Relaxed structures: K3NbO2S2

In K3NbO2S2, a fraction x of the S atoms was replaced by Se. Every composition used one cell of 8 atoms with 2 of these sites, and the atoms and the lattice relaxed.

K3NbO2S2 (Fmm2), relaxed in PBEsol (VASP):
{"group": "Fmm2", "cell": {"a": 9.217, "b": 10.305, "c": 8.919}, "sites": [["K", "4a", 0, 0, 0.9876], ["K", "8b", 0.25, 0.25, 0.2365], ["Nb", "4a", 0, 0, 0.373], ["O", "8d", 0.1545, 0, 0.2494], ["S", "8c", 0, 0.1975, 0.5018]]}

K3NbO2S2 (Fmm2), relaxed in r2SCAN (VASP):
{"group": "Fmm2", "cell": {"a": 9.288, "b": 10.391, "c": 8.91}, "sites": [["K", "4a", 0, 0, 0.9825], ["K", "8b", 0.25, 0.25, 0.2379], ["Nb", "4a", 0, 0, 0.3727], ["O", "8d", 0.1536, 0, 0.2494], ["S", "8c", 0, 0.1962, 0.5032]]}

K3NbO2S2 (Fmm2), relaxed in rMS-RPBEl (VASP):
{"group": "Fmm2", "cell": {"a": 9.634, "b": 10.537, "c": 9.564}, "sites": [["K", "4a", 0, 0, 0.0015], ["K", "8b", 0.25, 0.25, 0.2314], ["Nb", "4a", 0, 0, 0.3712], ["O", "8d", 0.148, 0, 0.2558], ["S", "8c", 0, 0.194, 0.4945]]}

K3NbO2SeS (Cm), relaxed in PBEsol (VASP):
{"group": "Cm", "cell": {"a": 9.128, "b": 9.342, "c": 6.831, "beta": 130.27}, "sites": [["K", "2a", 0.0023, 0, 0.9908], ["K", "4b", 0.0095, 0.2555, 0.4931], ["Nb", "2a", 0.1357, 0.5, 0.0097], ["O", "4b", 0.252, 0.3478, 0.0013], ["S", "2a", 0.2055, 0.5, 0.4033], ["Se", "2a", 0.2973, 0, 0.6074]]}

K3NbO2SeS (Cm), relaxed in r2SCAN (VASP):
{"group": "Cm", "cell": {"a": 9.139, "b": 9.41, "c": 6.86, "beta": 130.03}, "sites": [["K", "2a", 0.0063, 0, 0.9908], ["K", "4b", 0.0086, 0.2553, 0.4931], ["Nb", "2a", 0.1358, 0.5, 0.0096], ["O", "4b", 0.2516, 0.3487, 0.0009], ["S", "2a", 0.2038, 0.5, 0.4014], ["Se", "2a", 0.2976, 0, 0.6102]]}

K3NbO2SeS (Cm), relaxed in rMS-RPBEl (VASP):
{"group": "Cm", "cell": {"a": 9.755, "b": 9.766, "c": 7.137, "beta": 131.58}, "sites": [["K", "2a", 0.0105, 0, 0.0099], ["K", "4b", 0.4857, 0.2451, 0.5058], ["Nb", "2a", 0.3628, 0, 0.9903], ["O", "4b", 0.2536, 0.1458, 0.9974], ["S", "2a", 0.2928, 0, 0.6053], ["Se", "2a", 0.1914, 0.5, 0.3882]]}

K3NbO2Se2 (Fmm2), unstable to distortion according to a learned potential, relaxed in PBEsol (VASP):
{"group": "Fmm2", "cell": {"a": 9.407, "b": 10.574, "c": 9.373}, "sites": [["K", "4a", 0, 0, 0.0002], ["K", "8b", 0.25, 0.25, 0.238], ["Nb", "4a", 0, 0, 0.3655], ["O", "8d", 0.1508, 0, 0.2483], ["Se", "8c", 0, 0.2009, 0.4989]]}

K3NbO2Se2 (Fmm2), unstable to distortion according to a learned potential, relaxed in r2SCAN (VASP):
{"group": "Fmm2", "cell": {"a": 9.473, "b": 10.651, "c": 9.408}, "sites": [["K", "4a", 0, 0, 0.9976], ["K", "8b", 0.25, 0.25, 0.2382], ["Nb", "4a", 0, 0, 0.3654], ["O", "8d", 0.1499, 0, 0.2488], ["Se", "8c", 0, 0.1998, 0.4995]]}

K3NbO2Se2 (Fmm2), unstable to distortion according to a learned potential, relaxed in rMS-RPBEl (VASP):
{"group": "Fmm2", "cell": {"a": 9.859, "b": 10.843, "c": 9.95}, "sites": [["K", "4a", 0, 0, 0.9901], ["K", "8b", 0.25, 0.25, 0.2651], ["Nb", "4a", 0, 0, 0.6358], ["O", "8d", 0.1441, 0, 0.7461], ["Se", "8c", 0, 0.1976, 0.5079]]}
